Relaxed structures: amorphous Si63Ca37 oxynitride with 27% N

A learned potential made each cell by melting and quenching, and DFT then relaxed it at 0 K.

A cell of the glass, with its volume free (Ca15N16O43Si26), relaxed in r2SCAN+rVV10:
100
Lattice="10.9029 0 0 0 10.9029 0 0 0 10.9029" pbc="T T T"
Si 5.55 1.632 0.512
Si 1.483 5.037 0.491
N 3.602 9.319 0.474
O 1.671 6.625 0.621
Si 7.237 9.953 0.642
N 6.71 4.77 0.714
Si 4.794 8.076 0.714
Ca 1.437 2.354 0.962
O 6.341 0.339 1.105
N 1.562 0.051 1.22
Ca 7.273 6.906 1.32
Ca 9.083 4.331 1.479
Ca 9.91 0.204 1.583
O 5.103 2.662 1.656
Si 2.763 9.971 1.865
Si 5.996 4.019 2.012
O 1.863 4.381 1.954
O 7.975 9.32 1.981
O 10.249 2.408 2.109
N 5.076 7.643 2.257
O 7.412 3.282 2.678
O 10.414 8.994 2.776
Ca 1.14 6.662 2.852
O 1.968 8.912 2.859
O 3.862 10.643 2.931
O 8.734 6.965 3.044
N 5.098 4.881 3.061
Si 8.868 8.563 3.194
Si 4.668 6.47 3.368
O 10.426 4.689 3.504
Si 10.488 3.076 3.576
Ca 3.177 3.982 3.802
Si 0.773 9.577 3.869
O 3.112 6.319 3.988
O 10.677 0.067 4.077
O 1.077 2.436 4.063
Si 7.623 3.108 4.276
N 9.191 2.515 4.643
O 8.39 9.09 4.622
Si 3.675 10.498 4.555
O 6.413 2.16 4.718
O 5.559 6.827 4.768
O 7.394 4.603 4.872
O 0.585 8.319 4.93
N 1.988 10.669 4.851
Si 0.852 1.038 4.989
Ca 9.215 5.973 5.143
O 4.284 0.922 5.414
O 4.22 9.25 5.42
Si 6.316 5.607 5.673
Si 5.808 1.313 5.933
Ca 6.549 8.654 5.926
Ca 9.16 10.614 6.097
Ca 3.533 6.946 6.216
O 6.721 0.063 6.3
Si 9.752 2.553 6.33
N 4.993 4.775 6.276
N 0.192 1.455 6.441
O 0.523 6.406 6.434
O 7.396 6.554 6.408
Si 0.56 8.088 6.566
N 9.897 4.176 6.704
O 10.18 8.808 7.174
Ca 2.923 10.495 7.239
O 5.732 2.268 7.29
O 1.952 8.444 7.305
O 8.744 1.763 7.378
Si 0.011 5.203 7.45
Si 5.041 3.771 7.604
O 3.538 3.257 8.083
O 1.156 4.254 8.125
O 7.368 9.252 8.278
O 5.447 7.475 8.36
N 3.218 5.971 8.47
Ca 7.142 0.748 8.568
O 10.311 6.158 8.662
Si 2.638 4.431 8.775
N 4.842 10.114 8.863
Ca 10.249 2.688 9.047
N 5.68 4.663 8.993
Si 4.768 6.152 9.126
Si 6.003 8.885 9.05
Ca 9.318 8.494 9.309
O 2.334 10.75 9.458
N 8.529 4.143 9.704
Ca 2.06 7.791 9.701
Si 9.625 5.412 10.002
Si 6.901 4.075 10.101
Si 3.844 10.533 10.128
O 0.341 9.267 10.201
O 0.09 1.097 10.346
O 6.479 2.369 10.266
O 2.503 4.127 10.389
Si 1.016 10.683 10.512
O 4.488 6.8 10.616
O 8.406 10.493 10.593
O 4.154 1.095 10.783
O 8.986 6.685 10.786
N 6.279 8.703 10.809
N 10.857 4.563 10.85

A cell of the glass, with its volume free (Ca15N16O43Si26), relaxed in r2SCAN+rVV10:
100
Lattice="10.8665 0 0 0 10.8665 0 0 0 10.8665" pbc="T T T"
Si 7.941 2.389 0.183
Si 2.459 1.153 0.434
O 6.702 6.507 0.478
O 7.383 0.828 0.652
N 7.239 3.781 0.675
O 10.597 5.196 0.72
N 1.177 8.729 0.687
Si 0.312 10.154 0.692
Ca 5.348 10.548 0.703
Ca 1.952 4.454 0.839
O 3.99 1.482 0.869
O 3.859 8.872 0.908
Si 7.531 7.863 0.976
O 9.314 2.025 1.087
O 4.304 4.507 1.344
N 1.308 0.49 1.56
Ca 4.735 6.937 1.607
Si 8.686 0.585 1.712
N 9.89 10.303 1.846
O 2.278 6.44 1.916
Ca 0.066 7.182 1.95
O 8.734 7.36 1.883
O 6.489 8.754 1.869
Ca 9.768 3.711 2.554
O 1.079 3.727 2.704
Si 4.749 4.351 2.908
Ca 2.88 9.517 2.963
Si 0.307 0.19 3.057
O 7.897 0.677 3.174
O 5.814 5.497 3.323
O 5.097 2.832 3.441
O 4.545 0.19 3.482
Si 2.592 6.318 3.488
N 3.297 4.768 3.837
N 10.363 1.434 3.928
O 3.637 7.483 3.875
Si 2.018 3.593 3.976
Ca 7.908 6.718 4.01
Ca 6.4 9.908 4.044
Si 4.211 1.627 4.106
O 2.619 2.065 4.054
O 9.8 5.295 4.103
N 1.041 10.016 4.118
O 1.162 6.523 4.315
Si 8.814 1.249 4.468
O 8.209 2.774 4.711
Si 0.138 5.419 5.166
O 6.322 7.975 5.2
O 9.034 8.469 5.19
N 1.228 4.061 5.444
Ca 4.899 6.181 5.474
O 8.324 0.207 5.712
Ca 0.589 8.446 5.675
O 4.381 1.642 5.751
O 7.453 5.297 5.812
Si 7.719 3.733 5.943
Ca 1.029 0.693 5.986
O 5.665 10.295 6.311
O 6.336 3.052 6.418
Si 8.813 9.486 6.404
O 3.844 4.108 6.579
N 10.539 6.109 6.622
Si 5.89 8.718 6.618
Si 4.789 2.807 6.817
Si 2.192 3.82 6.882
O 8.764 3.405 7.15
O 2.527 9.745 7.087
N 4.624 7.829 7.235
N 10.24 9.792 7.245
O 1.885 7.329 7.254
Ca 8.388 6.442 7.539
N 7.501 8.802 7.505
Ca 6.831 0.933 7.561
N 2.025 2.316 7.569
Si 3.106 8.336 7.706
Si 0.847 6.21 7.81
O 1.873 4.955 8.006
Ca 3.708 0.3 8.227
N 10.491 1.49 8.307
O 4.945 2.154 8.28
Si 9.426 2.8 8.499
Si 10.051 10.742 8.615
Si 1.004 2.488 8.955
O 8.425 10.738 8.958
Si 7.349 9.499 9.12
N 10.592 3.783 9.207
O 6.033 4.894 9.346
O 0.127 6.462 9.263
O 5.93 10.256 9.3
O 8.122 2.38 9.411
O 2.969 8.28 9.352
O 8.593 5.528 9.761
Si 10.204 5.228 10.036
O 10.727 10.436 10.035
O 2.716 10.661 10.277
N 1.914 2.44 10.362
Ca 4.808 3.255 10.374
O 7.84 8.61 10.392
Si 7.1 5.119 10.498
Si 2.609 9.026 10.739

A cell of the glass, with its volume free (Ca16N16O44Si26), relaxed in r2SCAN+rVV10:
102
Lattice="10.9214 0 0 0 10.9214 0 0 0 10.9214" pbc="T T T"
O 4.225 10.696 0.293
O 0.563 9.631 0.368
N 4.176 7.978 0.514
O 9.353 8.188 0.484
N 8.76 10.8 0.491
O 3.271 2.443 0.942
O 2.699 5.653 0.866
Si 9.909 6.717 0.874
Si 9.92 9.607 0.956
Si 1.913 1.568 1.138
O 0.566 2.434 1.201
Ca 0.856 4.597 1.366
O 8.564 5.978 1.364
O 7.024 1.905 1.557
O 6.529 7.368 1.557
O 9.148 3.392 1.716
O 6.633 4.627 1.807
Si 7.806 0.472 1.882
Ca 4.266 4.226 1.855
Si 4.939 7.608 2.015
Ca 2.356 9.035 2.036
Si 7.63 3.321 2.227
O 10.887 6.743 2.189
Si 7.267 6.126 2.345
N 2.163 0.501 2.43
Ca 4.705 0.711 2.356
O 10.248 9.557 2.533
O 6.729 10.453 2.562
O 4.674 6.207 2.748
O 8.967 0.787 3.039
O 4.651 8.776 3.099
O 4.941 2.728 3.533
Si 0.611 6.77 3.719
O 7.654 3.358 3.826
N 2.02 7.589 3.82
Si 9.737 10.465 3.804
Ca 9.81 2.784 3.916
O 0.7 5.055 3.895
O 7.43 6.496 3.87
Si 1.686 0.894 3.98
O 1.215 2.519 4.238
Ca 6.761 8.776 4.153
O 3.139 4.31 4.303
O 0.218 0.168 4.384
Si 1.613 4.018 4.779
Ca 3.918 6.709 4.772
O 10.433 7.341 4.784
N 8.785 9.594 4.842
Si 4.529 3.482 4.876
N 2.664 0.332 5.189
Ca 7.532 4.858 5.472
Ca 1.737 9.07 5.519
O 5.215 4.754 5.631
Si 9.659 8.434 5.725
O 9.686 4.104 5.778
O 9.467 1.472 6.116
O 4.238 2.432 6.101
Si 3.605 0.929 6.433
O 1.654 4.097 6.368
O 8.723 7.45 6.677
N 6.375 8.666 6.707
N 10.689 9.33 6.748
O 4.897 10.82 6.729
Ca 7.604 0.303 6.776
N 3.433 8.277 6.846
Si 9.373 2.925 6.874
Ca 0.548 0.809 6.982
Si 4.883 9.196 7.25
N 7.775 3.248 7.371
Si 7.553 8.029 7.74
O 2.719 1.084 7.757
Si 1.07 3.995 7.942
Ca 4.347 4.496 7.978
N 10.623 2.994 8.108
O 0.535 5.592 8.099
Si 10.104 9.256 8.302
Ca 9.157 5.216 8.446
Si 2.994 8.383 8.51
O 7.36 6.706 8.649
N 8.401 9.371 8.604
O 2.378 3.76 8.841
Si 7.154 2.713 8.878
N 4.529 9.019 8.95
O 1.984 9.612 8.939
O 5.545 2.965 9.024
O 10.724 7.94 9.018
N 7.582 1.059 9.138
O 10.654 10.68 9.072
Si 0.691 6.618 9.383
N 2.361 7.076 9.456
Ca 3.728 1.758 9.666
O 7.946 3.755 9.934
Si 7.759 10.495 9.87
O 4.65 5.628 10.005
Si 1.088 10.424 9.959
O 1.727 0.85 10.526
Ca 6.773 5.643 10.47
O 6.524 9.635 10.528
Ca 9.652 2.337 10.604
N 10.702 5.863 10.598
Si 4.897 9.395 10.554
Si 3.469 6.508 10.668

A cell of the glass, with its volume free (Ca15N16O43Si26), relaxed in r2SCAN+rVV10:
100
Lattice="10.9249 0 0 0 10.9249 0 0 0 10.9249" pbc="T T T"
O 1.555 0.216 0.006
O 1.126 6.932 0.039
N 10.191 8.963 0.008
N 8.261 0.32 0.094
Si 8.552 9.594 0.087
O 8.935 6.415 0.34
O 1.13 3.352 0.511
Ca 3.212 7.581 0.488
N 6.431 5.189 0.607
Si 7.128 3.675 0.808
Si 4.541 2.319 0.914
O 4.404 0.704 1.003
Ca 10.733 5.479 1.402
Ca 7.107 7.301 1.391
O 6.009 2.658 1.649
Si 1.472 10.814 1.578
O 3.442 3.265 1.708
Ca 6.36 10.867 1.684
O 8.422 3.446 1.755
Si 10.226 8.904 1.781
O 8.546 9.229 1.786
O 2.593 9.567 1.846
O 5.144 8.869 1.949
Si 1.898 2.94 1.997
Ca 9.528 1.212 2.28
N 0.068 10.285 2.337
N 1.851 1.311 2.487
N 10.765 7.524 2.568
Si 3.916 9.414 2.841
O 1.057 3.927 3.04
O 7.514 0.64 3.594
O 4.117 10.922 3.563
Ca 7.457 3.023 3.812
O 9.88 5.212 3.806
Si 2.768 0.984 3.94
Si 10.054 6.868 3.914
O 8.476 7.42 3.872
O 9.867 2.609 3.999
O 3.469 8.452 4.043
O 3.211 2.483 4.337
Si 10.794 3.873 4.294
Ca 1.186 8.949 4.321
O 6.787 9.222 4.889
Si 7.302 10.835 5.027
N 2.019 0.119 5.125
O 10.905 7.165 5.233
Si 7.618 7.807 5.195
O 3.295 5.002 5.463
Si 3.624 3.432 5.589
O 7.016 6.423 5.712
O 6.054 0.636 5.834
N 5.293 3.313 5.811
Ca 4.273 9.652 5.795
N 0.244 4.195 5.956
N 8.656 10.916 6.053
N 7.958 2.685 6.245
Ca 1.744 6.298 6.365
O 8.661 8.228 6.384
O 0.045 9.796 6.383
Si 1.086 0.217 6.498
Si 6.299 2.197 6.517
Ca 8.77 5.011 6.609
Ca 5.184 5.569 6.647
O 2.478 8.489 6.683
Si 9.09 1.514 6.787
N 10.894 1.554 6.794
O 2.546 2.924 6.847
Si 9.411 9.612 6.859
Si 0.888 3.009 6.981
O 5.338 8.103 7.355
N 2.003 10.904 7.933
O 5.923 1.896 8.082
O 3.365 6.39 8.111
Si 2.191 9.245 8.065
O 8.816 1.349 8.42
O 9.196 9.577 8.432
Si 4.353 7.599 8.527
Ca 7.408 7.93 8.488
O 8.105 5.675 8.627
O 0.88 3.301 8.7
N 5.439 4.618 8.839
O 0.967 8.692 8.946
O 10.24 6.84 9.029
O 3.492 8.907 9.135
Si 5.801 3.025 9.283
Ca 3.056 4.304 9.255
Ca 10.886 10.857 9.405
Ca 3.527 0.446 9.81
Si 9.175 5.834 9.797
O 5.335 7.166 9.795
Si 8.443 1.62 9.987
Si 0.157 7.81 10.036
N 4.424 2.578 10.183
N 7.312 2.865 10.19
Si 0.108 3.239 10.153
O 10.105 4.527 10.172
Si 5.324 5.513 10.308
O 10.08 1.983 10.444
O 7.308 8.736 10.515
O 3.791 5.552 10.898

A cell of the glass, with its volume free (Ca15N16O43Si26), relaxed in r2SCAN+rVV10:
100
Lattice="11.0464 0 0 0 11.0464 0 0 0 11.0464" pbc="T T T"
O 7.433 8.692 0.039
N 10.141 0.136 0.077
N 2.513 0.119 0.221
Si 10.318 1.81 0.163
O 4.539 9.207 0.286
Ca 7.644 11.035 0.518
Si 3.773 10.387 1.06
Ca 8.051 3.64 1.3
O 5.736 2.801 1.441
Ca 5.67 7.638 1.415
O 4.967 0.475 1.499
O 10.252 2.561 1.693
Ca 0.939 10.39 1.8
O 9.319 7.568 1.86
Ca 3.193 2.097 2.047
O 3.112 4.27 2.045
O 3.51 6.766 2.083
O 7.052 5.802 2.371
O 3.051 9.838 2.412
N 7.578 1.536 2.503
O 8.643 10.162 2.615
Si 5.848 1.358 2.668
O 1.029 5.803 2.682
Si 8.402 6.503 2.823
O 1.323 1.384 2.871
Si 2.713 5.594 2.915
O 9.443 5.228 2.977
Si 11.041 2.193 3.072
Si 9.372 8.761 3.068
Ca 5.257 4.555 3.326
Si 8.574 0.592 3.433
Si 10.934 5.203 3.632
O 10.82 9.17 3.562
O 5.917 10.948 3.669
O 10.056 1.153 3.836
N 4.834 2.222 3.77
O 5.636 7.725 3.904
Ca 3.41 8.249 3.907
O 0.2 3.598 3.95
N 8.338 7.753 4.057
N 3.188 5.464 4.534
Si 6.854 8.038 4.886
O 8.173 0.226 4.98
O 10.881 5.958 5.047
Si 6.563 11.016 5.116
Si 5.14 2.477 5.375
O 2.157 9.439 5.457
O 5.833 3.902 5.557
Ca 1.868 3.996 5.68
Ca 11.036 10.083 5.703
N 6.503 9.519 5.817
O 6.029 1.212 6.087
O 1.343 1.382 6.352
O 3.745 2.489 6.382
N 6.734 7.194 6.434
Ca 4.867 5.612 6.547
Si 10.743 6.475 6.603
O 4.218 8.387 6.799
Si 2.978 9.485 6.797
O 3.748 10.954 6.94
N 10.983 8.056 7.024
Si 2.875 1.281 7.079
O 9.244 5.871 7.073
Si 5.854 8.592 7.073
O 0.93 5.509 7.225
Si 7.788 6.483 7.611
Si 0.582 1.451 7.92
N 10.519 0.26 8.09
O 0.007 3.006 8.129
O 3.464 6.072 8.192
O 2.096 9.301 8.161
Ca 6.372 0.372 8.293
N 6.853 5.311 8.316
Si 1.912 5.89 8.534
Si 0.704 8.37 8.51
N 2.193 1.409 8.601
N 6.005 9.086 8.645
O 8.298 7.617 8.752
Ca 8.741 3.875 8.859
O 8.317 10.278 9.256
O 1.95 4.447 9.351
N 1.288 7.113 9.466
Si 7.452 8.834 9.498
Si 10.002 10.577 9.522
Si 0.532 3.691 9.602
Ca 3.888 8.077 9.57
O 10.694 9.073 9.588
O 10.475 4.779 9.955
Si 6.496 5.393 9.97
O 6.22 1.334 10.186
Si 2.399 1.505 10.331
O 5.792 3.937 10.271
O 5.354 6.432 10.52
N 0.81 2.359 10.621
O 8.988 2.481 10.554
Ca 9.829 6.844 10.578
N 3.659 2.545 10.727
O 7.934 5.39 10.753
Si 5.311 2.483 10.891
Ca 3.59 4.887 10.966

A cell of the glass, with its volume free (Ca15N16O43Si26), relaxed in r2SCAN+rVV10:
100
Lattice="10.9696 0 0 0 10.9696 0 0 0 10.9696" pbc="T T T"
Si 5.169 2.201 0.034
Ca 0.597 7.242 0.058
Si 4.347 10.628 0.197
N 6.774 1.867 0.287
O 4.799 3.82 0.483
N 9.089 7.997 0.683
Ca 7.842 10.593 0.845
N 4.131 1.172 0.876
Ca 2.162 2.393 0.999
N 10.785 2.232 1.068
O 8.96 5.322 1.349
O 4.932 9.56 1.307
O 1.919 5.753 1.42
Ca 8.106 3.055 1.908
Si 8.833 6.895 1.974
O 2.944 8.055 2.017
Si 4.576 4.195 2.081
N 4.586 5.899 2.225
Si 2.939 6.473 2.446
O 7.254 6.972 2.487
N 9.047 0.744 2.636
Si 10.559 1.492 2.562
Si 4.084 9.093 2.621
O 3.324 3.42 2.704
O 5.934 3.631 2.79
O 1.049 0.793 2.982
O 10.006 6.899 3.085
Si 5.822 6.688 3.205
Ca 0.582 4.985 3.353
Ca 4.594 1.421 3.541
N 3.394 10.283 3.505
O 5.089 8.129 3.552
O 10.442 2.778 3.689
O 6.605 0.662 3.923
Si 8.178 0.348 4.046
O 2.453 6.301 3.976
Si 1.884 10.796 4.042
N 8.039 3.768 4.172
Si 6.433 4.003 4.371
O 8.423 9.8 4.513
N 6.087 5.713 4.614
O 0.967 9.598 4.568
Si 9.224 2.895 4.83
Ca 10.108 8.376 4.848
Ca 2.568 8.172 5.213
O 2.429 0.767 5.306
O 8.81 1.365 5.321
O 5.418 3.146 5.3
O 1.455 4.081 5.275
O 8.347 7.135 5.843
Ca 3.585 4.594 5.945
Si 6.991 6.254 6.022
O 9.915 3.666 6.116
Ca 7.422 9.191 6.319
Si 0.561 3.487 6.434
O 5.926 7.32 6.695
Si 2.173 1.271 6.83
O 0.62 1.877 6.77
O 7.357 5.075 7.039
N 0.44 7.475 6.964
Ca 5.762 1.856 7.193
N 3.255 2.463 7.195
O 9.744 9.771 7.154
N 3.26 7.477 7.251
Ca 9.652 5.785 7.484
Ca 9.303 0.987 7.65
O 0.703 4.427 7.754
O 7.034 10.858 7.838
Si 4.797 7.585 7.911
Si 10.623 8.674 7.922
O 2.198 0.098 7.954
Si 1.794 7.501 8.085
O 5.158 9.19 8.088
O 4.271 4.56 8.258
O 7.469 2.492 8.487
Si 3.466 3.204 8.694
O 9.564 7.811 8.891
Si 6.322 9.911 8.93
Ca 6.41 4.776 8.981
N 1.007 8.957 8.973
O 5.219 6.804 9.248
O 10.769 2.607 9.311
O 4.736 2.317 9.399
Si 0.694 4.013 9.38
O 1.899 6.567 9.391
Si 1.78 10.396 9.382
O 7.356 8.868 9.675
N 2.268 3.573 9.85
Si 7.885 2.125 10.015
O 8.076 6.139 9.957
N 9.043 0.869 10.137
N 10.662 5.188 10.086
Si 8.476 7.764 10.116
O 5.648 10.669 10.166
O 0.857 0.43 10.285
Ca 3.578 5.657 10.326
O 3.082 10.048 10.318
Si 10.562 1.5 10.529
O 8.355 3.67 10.523
Si 9.156 5.051 10.701
